Relaxed point defects in Zn2SnSiAs4 (I-4)

Each is one defect in a periodic cell, named by the atoms that it adds and removes. Nearby atoms may have rearranged, and its site needn't be the most stable one. Unless it was free, the lattice is the bulk crystal's, which may come from another functional.

Sb in place of one Sn atom (As24SbSi6Sn5Zn12, charge +1), relaxed in HSE06:
48
Lattice="2.8663 -8.599 -5.6779 2.8663 8.599 -5.6779 8.599 -2.8663 5.6779" pbc="T T T"
Zn 5.764 -2.879 -8.529
Si 8.604 -0.026 -8.517
Zn 5.693 2.869 -8.531
As 7.289 -4.306 -7.192
As 4.185 -1.456 -7.189
As 9.928 -1.45 -7.189
As 7.279 1.453 -7.194
As 4.176 4.286 -7.19
Sn 5.734 -5.745 -5.681
Zn 8.621 -2.879 -5.693
Sb 5.733 0.002 -5.685
Sn 5.726 5.729 -5.682
Zn 2.862 -2.882 -5.648
As 7.169 -7.282 -4.158
As 4.291 -4.205 -4.167
As 10.031 -4.193 -4.159
As 7.177 -1.551 -4.179
As 12.914 -1.553 -4.189
As 4.288 1.538 -4.17
As 10.031 1.548 -4.177
As 7.181 4.191 -4.177
As 4.286 7.278 -4.176
Zn 8.603 -5.743 -2.844
Si 5.708 -2.872 -2.828
Si 11.464 -2.842 -2.844
Zn 2.855 -0.037 -2.84
Zn 8.603 0.028 -2.842
Si 5.767 2.867 -2.832
As 10.162 -7.148 -1.517
As 7.048 -4.316 -1.529
As 4.414 -1.418 -1.503
As 10.13 -1.422 -1.518
As 1.329 1.415 -1.524
As 7.049 1.41 -1.498
As 10.149 4.315 -1.518
Sn 8.608 -8.588 -0.009
Zn 5.742 -5.726 0.017
Sn 8.584 -2.869 -0.001
Zn 0.008 -0.005 -0.011
Zn 5.73 -0.005 0.02
Zn 11.452 0.006 -0.013
Sn 8.609 2.87 -0.006
As 10.035 -4.417 1.497
As 7.16 -1.317 1.512
As 10.05 1.323 1.511
Si 8.598 -5.729 2.841
Zn 5.74 -2.868 2.831
Si 8.609 0.001 2.84

Sb in place of one Sn atom (As24SbSi6Sn5Zn12, charge -1), relaxed in HSE06:
48
Lattice="2.8663 -8.599 -5.6779 2.8663 8.599 -5.6779 8.599 -2.8663 5.6779" pbc="T T T"
Zn 5.743 -2.804 -8.456
As 7.387 1.53 -7.465
As 9.905 -1.443 -7.233
As 4.175 4.253 -7.214
As 7.28 -4.254 -7.14
As 4.29 -1.299 -7.091
Sn 5.74 -5.747 -5.663
Zn 8.628 -2.856 -5.655
Zn 2.931 -2.793 -5.702
Zn 8.559 2.77 -5.691
Sn 5.731 5.704 -5.703
Zn 14.3 -2.904 -5.65
Sb 5.871 0.228 -5.536
As 7.287 -7.304 -4.27
As 4.294 -4.164 -4.205
As 12.882 -1.548 -4.196
As 9.999 1.479 -4.175
As 7.128 4.114 -4.198
As 4.317 7.262 -4.193
As 10.04 -4.158 -4.129
As 7.165 -1.679 -4.125
As 4.063 1.601 -4.033
Zn 2.852 -5.709 -2.954
Si 5.795 -8.562 -2.946
Zn 8.567 -0.086 -2.865
Zn 8.566 5.693 -2.876
Zn 8.604 -5.744 -2.848
Si 5.765 -2.961 -2.803
Si 11.489 -2.829 -2.789
Zn 2.798 -0.06 -2.76
Si 11.436 2.826 -2.848
Si 5.633 2.87 -2.828
As 7.056 1.436 -1.583
As 10.184 -7.131 -1.512
As 4.443 -1.474 -1.527
As 10.138 -1.409 -1.473
As 1.273 1.408 -1.453
As 10.129 4.292 -1.528
As 7.055 -4.395 -1.444
Zn 5.812 -0.025 -0.083
Sn 8.6 -8.6 -0.046
Sn 8.602 -2.89 0.012
Zn 11.433 0.039 0.023
Sn 8.565 2.873 0.008
As 10.03 -4.451 1.517
As 7.165 -1.331 1.508
As 10.046 1.37 1.536
Si 8.616 -0.001 2.848

Al in place of one Zn atom (AlAs24Si6Sn6Zn11, charge -1), relaxed in r2SCAN:
48
Lattice="2.8663 -8.599 -5.6779 2.8663 8.599 -5.6779 8.599 -2.8663 5.6779" pbc="T T T"
Zn 5.691 -2.823 -8.531
Si 8.486 0.072 -8.541
Zn 5.756 2.909 -8.409
As 9.698 -1.441 -7.279
As 7.252 -4.238 -7.197
As 4.16 4.316 -7.192
As 4.153 -1.503 -7.115
As 7.282 1.506 -7.125
Sn 5.713 -5.68 -5.663
Sn 5.722 0.002 -5.666
Zn 2.885 2.869 -5.697
Sn 5.696 5.742 -5.668
Zn 8.546 -2.829 -5.641
Zn 8.708 2.759 -5.542
As 10.278 1.372 -4.357
As 7.152 -7.249 -4.175
As 9.998 -4.141 -4.159
As 4.258 1.556 -4.158
As 7.179 4.165 -4.2
As 4.18 7.354 -4.247
As 4.252 -4.165 -4.126
As 7.179 -1.507 -4.115
As 12.911 -1.527 -3.949
Zn 8.716 0.118 -2.947
Si 11.392 2.81 -2.898
Zn 8.497 5.795 -2.867
Zn 8.553 -5.677 -2.839
Si 5.713 -2.833 -2.795
Zn 2.852 -0.006 -2.833
Si 5.72 2.888 -2.833
Si 11.461 -2.883 -2.735
As 10.091 4.343 -1.579
As 10.123 -7.062 -1.53
As 7.003 -4.313 -1.469
As 4.391 -1.378 -1.473
As 10.123 -1.394 -1.487
As 7.072 1.426 -1.547
As 1.311 1.46 -1.524
Sn 9.149 -9.331 -0.654
Al 11.29 -11.334 -0.043
Sn 8.565 -2.836 0.011
Zn 5.742 0.054 -0.006
Sn 8.572 2.908 -0.006
Zn 11.403 -5.734 0.074
As 10.006 -4.388 1.538
As 7.131 -1.266 1.516
As 10.083 1.357 1.45
Si 8.594 0.113 2.814

Al in place of one Zn atom (AlAs64Si16Sn16Zn31, charge +1), relaxed in r2SCAN:
128
Lattice="0 -11.4653 -11.3558 -11.4653 0 -11.3558 11.4653 0 -11.3558" pbc="T T T"
As 1.544 -10.008 -29.89
As -1.469 -9.913 -26.879
As 4.259 -9.915 -26.883
As 1.463 -7.283 -26.881
Si -5.729 -8.604 -25.555
Si 0 -8.601 -25.554
Zn -2.861 -5.74 -25.544
As -4.413 -10.056 -24.22
As 1.315 -10.057 -24.222
As 7.034 -10.055 -24.223
As -1.317 -7.148 -24.221
As 4.416 -7.144 -24.216
As 1.316 -4.336 -24.225
Zn 5.716 -11.463 -22.717
Sn -8.581 -8.584 -22.68
Sn -2.865 -8.602 -22.709
Sn 2.862 -8.603 -22.715
Zn 0.001 -5.748 -22.718
Sn -2.89 -2.882 -22.68
As -7.121 -10.153 -21.202
As -1.401 -10.151 -21.205
As 4.325 -10.148 -21.204
As 10.052 -10.13 -21.204
As 1.401 -7.055 -21.203
As 7.132 -7.052 -21.194
As -4.332 -7.049 -21.209
As -1.401 -4.432 -21.206
As 4.328 -4.412 -21.194
As 1.41 -1.337 -21.204
Si -8.595 -11.442 -19.87
Zn -11.441 -8.577 -19.851
Zn -5.726 -8.593 -19.863
Zn -0.002 -8.606 -19.868
Zn 5.725 -8.607 -19.864
Si -2.872 -5.741 -19.873
Si 2.86 -5.739 -19.877
Zn -5.742 -2.878 -19.861
Si -2.874 -0.026 -19.87
Zn -0.025 -2.891 -19.849
As -4.185 -10.012 -18.545
As 1.55 -10.011 -18.545
As 7.29 -10.01 -18.548
As -7.282 -7.188 -18.544
As -1.549 -7.195 -18.544
As 4.182 -7.188 -18.541
As 9.913 -7.185 -18.539
As -4.184 -4.28 -18.543
As 1.55 -4.281 -18.538
As 7.282 -4.278 -18.54
As -1.547 -1.459 -18.533
As 4.173 -1.458 -18.548
Sn -5.74 -11.459 -17.035
Zn -8.598 -8.589 -17.037
Zn -2.878 -8.593 -17.045
Zn 2.864 -8.602 -17.043
Zn 8.6 -8.599 -17.037
Sn -11.459 -5.729 -17.03
Sn -5.734 -5.733 -17.035
Sn -0.009 -5.737 -17.03
Sn 5.731 -5.733 -17.032
Zn -2.872 -2.875 -17.036
Zn 2.861 -2.865 -17.036
Sn -5.73 -0.008 -17.036
Sn -0.003 0.001 -17.019
As -1.472 -9.918 -15.539
As 4.269 -9.914 -15.531
As -4.272 -7.281 -15.527
As 1.464 -7.293 -15.521
As 7.196 -7.283 -15.527
As -7.196 -4.184 -15.528
As -1.466 -4.182 -15.525
As 4.266 -4.183 -15.526
As 9.997 -4.173 -15.521
As 1.464 -1.551 -15.524
As 7.194 -1.551 -15.53
As -4.263 -1.55 -15.527
Zn -2.889 -11.442 -14.207
Si -5.742 -8.595 -14.207
Si -0.028 -8.595 -14.21
Zn -8.59 -5.742 -14.195
Zn -2.876 -5.726 -14.195
Zn 2.861 -5.73 -14.188
Si -11.44 -2.873 -14.21
Si -5.726 -2.873 -14.207
Si -0.002 -2.866 -14.199
Si 5.727 -2.864 -14.2
Zn -8.575 -0.024 -14.207
Zn -2.864 -0.002 -14.186
Zn 2.863 -0.002 -14.186
As 1.334 -10.047 -12.869
As -1.318 -7.131 -12.868
As 4.411 -7.147 -12.871
As -4.417 -4.321 -12.861
As 1.317 -4.319 -12.867
As 7.053 -4.322 -12.872
As -7.035 -1.412 -12.866
As -1.315 -1.41 -12.866
As 4.412 -1.412 -12.865
As 10.129 -1.421 -12.868
Sn -2.889 -8.576 -11.383
Zn -5.735 -5.731 -11.359
Zn -0.004 -5.715 -11.364
Zn 5.731 -5.733 -11.365
Sn -8.581 -2.889 -11.385
Sn -2.865 -2.862 -11.359
Sn 2.861 -2.864 -11.353
Zn -5.718 -0.001 -11.361
Zn -0.001 0.001 -11.362
As 1.397 -7.033 -9.851
As 4.328 -4.418 -9.854
As -1.404 -4.411 -9.849
As -4.328 -1.317 -9.846
As 1.398 -1.314 -9.85
As 7.115 -1.313 -9.844
Si -2.863 -5.728 -8.522
Si 2.869 -5.727 -8.518
Zn -5.727 -2.862 -8.508
Zn 0.002 -2.864 -8.513
Si -2.865 0 -8.523
Si 2.863 -0.003 -8.524
As 1.548 -4.273 -7.188
As -1.55 -1.457 -7.19
As 4.183 -1.455 -7.19
Zn -2.867 -2.861 -5.687
Zn 2.874 -2.871 -5.689
Sn -0.002 -0.001 -5.689
As 1.469 -1.548 -4.182
Al -0.002 -0.001 -0.008

Al in place of one Zn atom (AlAs24Si6Sn6Zn11, charge +1), loosely relaxed in HSE06:
48
Lattice="2.8663 -8.599 -5.6779 2.8663 8.599 -5.6779 8.599 -2.8663 5.6779" pbc="T T T"
Zn 5.692 -2.874 -8.525
As 7.264 -4.275 -7.205
As 4.178 -1.441 -7.195
As 9.884 -1.437 -7.207
As 7.264 1.467 -7.186
As 4.171 4.284 -7.198
Sn 5.731 -5.705 -5.664
Zn 8.576 -2.858 -5.682
Al 14.322 -2.863 -5.681
Sn 5.719 0.012 -5.682
As 7.172 -7.271 -4.183
As 4.283 -4.163 -4.171
As 10.006 -4.173 -4.179
As 7.168 -1.535 -4.182
As 12.897 -1.528 -4.195
As 4.278 1.555 -4.169
As 10.015 1.563 -4.164
As 7.164 4.2 -4.172
As 4.279 7.279 -4.181
Zn 2.867 -0.013 -2.858
Zn 8.592 0.002 -2.855
Si 5.717 -8.557 -2.841
Zn 2.878 -5.711 -2.848
Zn 8.58 -5.716 -2.849
Si 11.459 -2.876 -2.844
Si 5.735 -2.849 -2.839
Si 5.723 2.878 -2.841
As 10.141 -7.132 -1.525
As 7.039 -4.305 -1.517
As 4.416 -1.403 -1.518
As 10.153 -1.411 -1.534
As 1.313 1.424 -1.508
As 7.047 1.429 -1.526
As 10.131 4.316 -1.511
Sn 8.569 -8.565 -0.038
Zn 5.728 -5.715 0.006
Zn 11.46 -5.723 -0.001
Sn 2.87 -2.866 -0.036
Sn 8.595 -2.852 -0.025
Zn 5.734 0.012 -0.002
Zn 11.461 -0.006 -0.002
Sn 8.572 2.861 0.018
As 10.037 -4.396 1.488
As 7.149 -1.32 1.495
As 10.031 1.305 1.501
Si 8.618 -5.719 2.829
Zn 5.708 -2.835 2.819
Si 8.569 0.005 2.835

Al in place of one Zn atom (AlAs24Si6Sn6Zn11, atomic moments summing to 0.4 μB), loosely relaxed in HSE06:
48
Lattice="2.8663 -8.599 -5.6779 2.8663 8.599 -5.6779 8.599 -2.8663 5.6779" pbc="T T T"
Zn 5.685 -2.872 -8.514
As 7.276 -4.283 -7.212
As 4.174 -1.46 -7.156
As 9.893 -1.403 -7.215
As 7.264 1.474 -7.175
As 4.19 4.314 -7.206
Sn 5.727 -5.722 -5.686
Al 14.306 -2.866 -5.663
Zn 8.6 -2.839 -5.707
Sn 5.722 0.015 -5.668
Zn 2.887 2.875 -5.705
As 7.152 -7.283 -4.192
As 4.281 -4.188 -4.179
As 10.008 -4.162 -4.178
As 12.922 -1.568 -4.183
As 7.186 -1.54 -4.188
As 4.276 1.561 -4.162
As 7.19 4.161 -4.163
As 4.232 7.307 -4.169
As 9.961 1.615 -4.136
Zn 8.574 -5.721 -2.88
Si 5.729 -2.845 -2.862
Zn 2.863 -0.022 -2.871
Si 5.695 -8.558 -2.838
Zn 2.869 -5.726 -2.842
Si 11.491 -2.897 -2.842
Zn 8.589 0.01 -2.842
Si 5.745 2.859 -2.833
As 10.148 -7.112 -1.578
As 4.429 -1.397 -1.557
As 7.033 -4.307 -1.539
As 10.172 -1.42 -1.546
As 1.295 1.41 -1.52
As 7.044 1.414 -1.489
As 10.124 4.335 -1.499
Sn 8.583 -8.52 0.003
Zn 5.727 -5.711 -0.005
Zn 11.446 -5.745 0.006
Sn 8.598 -2.861 -0.04
Sn 2.895 -2.836 0.005
Zn 5.727 -0.007 0.007
Sn 8.581 2.864 0.033
As 10.021 -4.409 1.484
As 7.149 -1.339 1.49
As 10.049 1.293 1.495
Si 8.594 -5.705 2.845
Zn 5.692 -2.837 2.825
Si 8.561 0.013 2.819

Al in place of one Zn atom (AlAs24Si6Sn6Zn11, charge -1), relaxed in HSE06:
48
Lattice="2.8663 -8.599 -5.6779 2.8663 8.599 -5.6779 8.599 -2.8663 5.6779" pbc="T T T"
Zn 5.693 -2.819 -8.536
Si 8.481 0.079 -8.54
Zn 5.749 2.917 -8.411
As 9.7 -1.432 -7.288
As 7.249 -4.255 -7.199
As 4.153 4.336 -7.195
As 4.154 -1.493 -7.111
As 7.276 1.5 -7.12
Sn 5.713 -5.685 -5.662
Al 14.145 -2.731 -5.715
Sn 5.721 0.003 -5.662
Zn 2.886 2.866 -5.701
Sn 5.695 5.747 -5.669
Zn 8.551 -2.832 -5.644
Zn 8.72 2.75 -5.534
As 10.311 1.359 -4.359
As 4.194 7.362 -4.251
As 7.14 -7.25 -4.172
As 10.019 -4.142 -4.16
As 4.273 1.558 -4.154
As 7.162 4.162 -4.207
As 4.27 -4.166 -4.126
As 7.172 -1.501 -4.114
As 12.887 -1.512 -3.96
Zn 8.72 0.131 -2.949
Si 11.379 2.813 -2.898
Zn 8.5 5.788 -2.875
Zn 8.553 -5.674 -2.84
Si 5.72 -2.833 -2.799
Zn 2.845 0.002 -2.832
Si 5.723 2.89 -2.831
Si 11.465 -2.886 -2.737
As 10.096 4.338 -1.57
As 10.115 -7.078 -1.531
As 7.001 -4.303 -1.464
As 4.391 -1.392 -1.479
As 10.121 -1.407 -1.496
As 7.068 1.438 -1.539
As 1.296 1.469 -1.513
Sn 9.154 -9.34 -0.675
Sn 8.57 -2.839 0.011
Zn 5.742 0.045 0.002
Sn 8.576 2.906 -0.003
Zn 11.398 -5.738 0.077
As 9.988 -4.388 1.545
As 7.153 -1.272 1.524
As 10.071 1.351 1.451
Si 8.594 0.113 2.818

Ga in place of one Zn atom (As24GaSi6Sn6Zn11, charge +1), relaxed in r2SCAN:
48
Lattice="2.8663 -8.599 -5.6779 2.8663 8.599 -5.6779 8.599 -2.8663 5.6779" pbc="T T T"
Zn 5.716 -2.888 -8.518
As 7.293 -4.271 -7.2
As 4.192 -1.477 -7.191
As 9.903 -1.471 -7.206
As 7.284 1.465 -7.188
As 4.192 4.25 -7.195
Sn 5.757 -5.721 -5.669
Zn 2.871 -2.875 -5.674
Zn 8.599 -2.872 -5.671
Sn 5.741 -0.012 -5.684
Zn 2.875 2.846 -5.675
As 7.204 -7.285 -4.178
As 4.292 -4.179 -4.18
As 10.015 -4.198 -4.182
As 7.205 -1.551 -4.173
As 12.928 -1.535 -4.187
As 4.286 1.537 -4.175
As 10.017 1.545 -4.169
As 7.195 4.178 -4.168
As 4.293 7.25 -4.18
Zn 2.903 -5.724 -2.85
Zn 2.896 -0.039 -2.858
Si 5.738 -8.575 -2.838
Zn 8.608 -5.741 -2.844
Si 5.756 -2.872 -2.838
Si 11.477 -2.897 -2.844
Zn 8.617 -0.016 -2.845
Si 5.74 2.857 -2.836
As 10.164 -7.143 -1.52
As 7.062 -4.342 -1.516
As 4.442 -1.41 -1.516
As 10.178 -1.416 -1.529
As 1.349 1.394 -1.52
As 7.063 1.39 -1.522
As 10.137 4.31 -1.522
Sn 8.582 -8.586 -0.04
Zn 5.741 -5.732 0.006
Sn 2.898 -2.891 -0.038
Sn 8.618 -2.877 -0.024
Ga 0.01 -0.013 -0.007
Zn 5.744 -0.004 0.003
Sn 8.592 2.833 0.013
As 10.069 -4.418 1.497
As 7.158 -1.334 1.487
As 10.067 1.293 1.506
Si 8.634 -5.744 2.832
Zn 5.728 -2.849 2.812
Si 8.591 -0.013 2.834

Ga in place of one Zn atom (As24GaSi6Sn6Zn11, charge -1), loosely relaxed in r2SCAN:
48
Lattice="2.8663 -8.599 -5.6779 2.8663 8.599 -5.6779 8.599 -2.8663 5.6779" pbc="T T T"
Zn 5.68 0.04 -11.25
Zn 5.739 -2.881 -8.513
Si 8.633 -0.112 -8.536
As 7.282 -4.305 -7.179
As 4.154 -1.481 -7.198
As 9.95 -1.512 -7.182
As 7.346 1.325 -7.222
As 4.034 4.328 -7.238
Sn 5.724 -5.773 -5.69
Zn 8.602 -2.889 -5.679
Sn 5.717 -0.014 -5.709
Sn 11.473 -0.06 -5.615
As 7.185 -7.307 -4.162
As 9.999 -4.206 -4.164
As 4.358 -4.114 -4.244
As 7.239 -1.498 -4.203
As 4.283 1.553 -4.189
As 9.972 1.59 -4.23
As 7.176 4.186 -4.152
As 4.298 7.23 -4.201
As 12.979 -1.46 -4.023
Si 11.479 -2.858 -2.871
Si 5.796 -2.808 -2.876
Zn 2.851 0.002 -2.866
Zn 8.631 0.037 -2.864
Zn 8.599 -5.758 -2.833
Si 5.75 2.868 -2.827
Si 11.356 2.91 -2.838
Zn 8.597 5.715 -2.831
Ga 3.578 -5.006 -2.04
As 10.113 -7.181 -1.492
As 7.053 -4.325 -1.54
As 4.421 -1.39 -1.54
As 10.145 -1.413 -1.533
As 1.288 1.377 -1.506
As 7.053 1.39 -1.515
As 10.118 4.372 -1.479
Zn 5.663 -5.714 -0.053
Sn 2.867 -2.928 -0.079
Zn 11.411 -5.731 -0.016
Sn 8.598 -2.867 -0.027
Zn 5.728 -0.004 0.003
Zn 11.442 0 -0.001
Sn 8.585 2.864 -0.005
As 10.019 -4.419 1.508
As 7.133 -1.337 1.494
As 10.04 1.309 1.515
Si 8.582 -0.011 2.847

Ga in place of one Zn atom (As24GaSi6Sn6Zn11, atomic moments summing to 0.4 μB), relaxed in r2SCAN:
48
Lattice="2.8663 -8.599 -5.6779 2.8663 8.599 -5.6779 8.599 -2.8663 5.6779" pbc="T T T"
Zn 5.747 -2.859 -8.505
Si 8.641 -0.039 -8.494
Ga 5.752 2.897 -8.41
As 7.291 -4.267 -7.176
As 4.195 -1.46 -7.169
As 9.946 -1.504 -7.183
As 7.334 1.429 -7.196
As 4.123 4.305 -7.192
Zn 2.886 -8.573 -5.665
Sn 5.749 -5.752 -5.68
Zn 8.606 -2.869 -5.658
Sn 5.739 0.011 -5.671
Sn 5.727 5.725 -5.679
Zn 2.871 2.859 -5.65
As 7.201 -7.282 -4.155
As 4.29 -4.189 -4.177
As 10.038 -4.159 -4.156
As 7.195 -1.542 -4.164
As 12.949 -1.509 -4.156
As 4.291 1.555 -4.154
As 10.009 1.562 -4.168
As 7.201 4.201 -4.169
As 4.287 7.286 -4.169
Zn 8.619 -5.717 -2.845
Si 5.745 -2.859 -2.811
Si 11.488 -2.84 -2.801
Zn 2.875 -0.005 -2.841
Zn 8.608 0.012 -2.832
Si 5.756 2.884 -2.823
Si 11.409 2.918 -2.805
As 10.156 -7.129 -1.513
As 7.065 -4.328 -1.505
As 4.416 -1.405 -1.499
As 10.156 -1.39 -1.497
As 1.329 1.411 -1.519
As 7.064 1.414 -1.5
As 10.119 4.403 -1.503
Sn 8.595 -8.586 -0.011
Zn 5.734 -5.716 0.012
Zn 11.446 -5.728 0.016
Sn 8.608 -2.861 0.009
Zn 5.738 0.009 0.01
Sn 8.615 2.894 -0.002
As 10.046 -4.416 1.526
As 7.16 -1.303 1.503
As 10.076 1.336 1.508
Zn 5.749 -2.84 2.837
Si 8.618 0.018 2.841

Ga in place of one Zn atom (As24GaSi6Sn6Zn11, charge +1), relaxed in HSE06:
48
Lattice="2.8663 -8.599 -5.6779 2.8663 8.599 -5.6779 8.599 -2.8663 5.6779" pbc="T T T"
Zn 5.71 -2.895 -8.52
As 7.282 -4.302 -7.205
As 4.203 -1.461 -7.188
As 9.894 -1.45 -7.211
As 7.282 1.443 -7.179
As 4.19 4.261 -7.202
Sn 5.75 -5.72 -5.653
Zn 2.882 -2.878 -5.68
Zn 8.596 -2.879 -5.684
Sn 5.734 -0.004 -5.67
Zn 2.883 2.839 -5.68
As 7.2 -7.288 -4.184
As 4.299 -4.18 -4.167
As 10.022 -4.186 -4.175
As 7.193 -1.554 -4.186
As 12.911 -1.537 -4.192
As 4.295 1.54 -4.161
As 10.035 1.542 -4.157
As 7.19 4.182 -4.174
As 4.292 7.254 -4.177
Zn 2.894 -0.041 -2.858
Zn 8.61 -0.018 -2.851
Si 5.734 -8.567 -2.849
Zn 2.901 -5.733 -2.847
Zn 8.603 -5.734 -2.847
Si 5.761 -2.869 -2.845
Si 11.485 -2.9 -2.841
Si 5.748 2.861 -2.841
As 10.159 -7.152 -1.523
As 7.061 -4.323 -1.516
As 4.444 -1.429 -1.518
As 10.176 -1.429 -1.537
As 1.35 1.411 -1.517
As 7.071 1.413 -1.523
As 10.139 4.288 -1.513
Sn 8.586 -8.582 -0.04
Zn 5.751 -5.737 0.005
Sn 2.889 -2.883 -0.035
Sn 8.618 -2.871 -0.025
Ga 0.009 -0.01 -0.008
Zn 5.755 -0.006 -0.004
Sn 8.589 2.84 0.035
As 10.062 -4.416 1.484
As 7.17 -1.34 1.491
As 10.058 1.276 1.506
Si 8.644 -5.735 2.826
Zn 5.727 -2.848 2.82
Si 8.584 -0.016 2.836

Ga in place of one Zn atom (As24GaSi6Sn6Zn11, atomic moments summing to 0.4 μB), relaxed in HSE06:
48
Lattice="2.8663 -8.599 -5.6779 2.8663 8.599 -5.6779 8.599 -2.8663 5.6779" pbc="T T T"
Zn 5.694 -2.908 -8.511
As 7.285 -4.295 -7.2
As 4.192 -1.466 -7.177
As 9.888 -1.45 -7.213
As 7.3 1.455 -7.185
As 4.191 4.269 -7.2
Sn 5.744 -5.746 -5.679
Zn 2.883 -2.884 -5.672
Zn 8.597 -2.868 -5.68
Sn 5.741 0.005 -5.679
Zn 2.885 2.846 -5.681
Zn 8.62 2.862 -5.654
Ga 2.873 8.573 -5.665
As 7.184 -7.298 -4.185
As 4.304 -4.202 -4.172
As 10.015 -4.181 -4.167
As 7.186 -1.554 -4.179
As 12.929 -1.57 -4.173
As 4.293 1.539 -4.158
As 10.035 1.547 -4.151
As 7.175 4.171 -4.173
As 4.274 7.245 -4.156
Zn 8.595 -5.736 -2.861
Zn 2.895 -0.044 -2.861
Si 5.726 -8.576 -2.841
Zn 2.9 -5.743 -2.839
Si 5.753 -2.874 -2.843
Si 11.487 -2.901 -2.842
Zn 8.607 -0.011 -2.849
Si 5.744 2.854 -2.829
As 10.182 -7.129 -1.565
As 10.16 4.34 -1.56
As 7.05 -4.332 -1.514
As 4.455 -1.417 -1.533
As 10.184 -1.427 -1.546
As 1.325 1.377 -1.518
As 7.073 1.421 -1.507
Sn 8.613 -8.578 -0.043
Sn 2.895 -2.872 -0.032
Sn 8.62 -2.874 -0.025
Zn 5.764 -0.001 0.002
Sn 8.625 2.876 0.023
As 10.059 -4.425 1.488
As 7.168 -1.339 1.497
As 10.051 1.271 1.505
Si 8.634 -5.722 2.833
Zn 5.709 -2.841 2.801
Si 8.595 -0.013 2.83

Ga in place of one Zn atom (As24GaSi6Sn6Zn11, charge -1), relaxed in HSE06:
48
Lattice="2.8663 -8.599 -5.6779 2.8663 8.599 -5.6779 8.599 -2.8663 5.6779" pbc="T T T"
Zn 5.648 2.768 -8.602
Si 8.602 0.01 -8.452
Zn 5.673 -2.855 -8.442
As 7.282 -4.267 -7.175
As 4.139 -1.409 -7.157
As 7.262 1.473 -7.185
As 4.182 4.265 -7.208
As 9.936 -1.424 -7.147
Sn 5.731 -5.696 -5.654
Zn 2.859 -2.861 -5.664
Zn 8.609 -2.853 -5.659
Sn 5.724 0.022 -5.671
Zn 2.868 2.88 -5.656
Sn 5.729 5.704 -5.667
Sn 11.556 -0.064 -5.62
Zn 8.614 2.829 -5.646
As 13.019 -1.762 -4.31
As 7.154 -7.285 -4.167
As 7.165 -1.538 -4.165
As 10.055 1.498 -4.185
As 4.268 -4.185 -4.136
As 10.011 -4.16 -4.126
As 4.273 1.537 -4.141
As 7.202 4.151 -4.145
As 4.306 7.241 -4.047
Zn 8.561 -5.72 -2.834
Si 5.738 -2.864 -2.816
Si 11.484 -2.798 -2.845
Zn 2.813 -0.028 -2.792
Zn 8.584 0.021 -2.833
Si 5.724 2.874 -2.825
Si 11.438 2.861 -2.831
As 1.303 1.585 -1.564
As 10.104 -7.109 -1.497
As 7.033 -4.318 -1.496
As 4.415 -1.446 -1.506
As 10.136 -1.392 -1.498
As 7.035 1.445 -1.49
As 10.116 4.352 -1.539
Ga 0.945 -0.74 -0.78
Sn 8.593 -2.857 -0.008
Zn 5.715 -0.002 -0.001
Sn 8.578 2.931 0.004
As 10.015 -4.416 1.506
As 7.152 -1.298 1.502
As 10.025 1.378 1.485
Zn 5.698 -2.82 2.829
Si 8.548 0.11 2.81

V in place of one Sn atom (As24Si6Sn5VZn12, charge +1), relaxed in r2SCAN:
48
Lattice="2.8663 -8.599 -5.6779 2.8663 8.599 -5.6779 8.599 -2.8663 5.6779" pbc="T T T"
Zn 5.751 -2.852 -8.476
Si 8.592 -0.034 -8.5
Zn 5.71 2.829 -8.474
As 7.295 -4.277 -7.17
As 9.955 -1.45 -7.186
As 4.172 4.27 -7.184
As 4.273 -1.31 -7.061
As 7.147 1.269 -7.048
Sn 5.743 -5.753 -5.683
Zn 2.918 -2.889 -5.653
Zn 8.632 -2.833 -5.687
Zn 8.521 2.861 -5.684
V 5.715 -0.024 -5.649
As 7.062 -1.479 -4.285
As 4.423 1.481 -4.295
As 10.008 -4.182 -4.15
As 12.933 -1.556 -4.178
As 10.01 1.563 -4.207
As 7.183 4.216 -4.171
As 4.26 7.278 -4.169
As 7.168 -7.296 -4.144
As 4.267 -4.253 -4.144
Si 5.708 -2.871 -2.854
Zn 2.886 -0.018 -2.896
Zn 8.586 0.019 -2.898
Zn 8.594 -5.746 -2.843
Si 11.464 -2.841 -2.826
Si 5.753 2.871 -2.843
As 10.194 -7.115 -1.526
As 7.008 -4.353 -1.536
As 4.418 -1.392 -1.516
As 10.104 -1.404 -1.523
As 1.356 1.392 -1.547
As 7.056 1.395 -1.506
As 10.157 4.34 -1.512
Sn 8.635 -8.571 -0.008
Sn 2.853 -2.853 -0.014
Sn 8.567 -2.895 -0.018
Zn 0.025 0.011 -0.012
Zn 5.729 -0.005 0.013
Zn 11.449 -0.02 -0.004
Sn 8.611 2.873 -0.01
As 10.056 -4.429 1.478
As 7.158 -1.313 1.497
As 10.084 1.338 1.532
Si 8.595 -5.728 2.832
Zn 5.761 -2.859 2.824
Si 8.623 -0.003 2.837
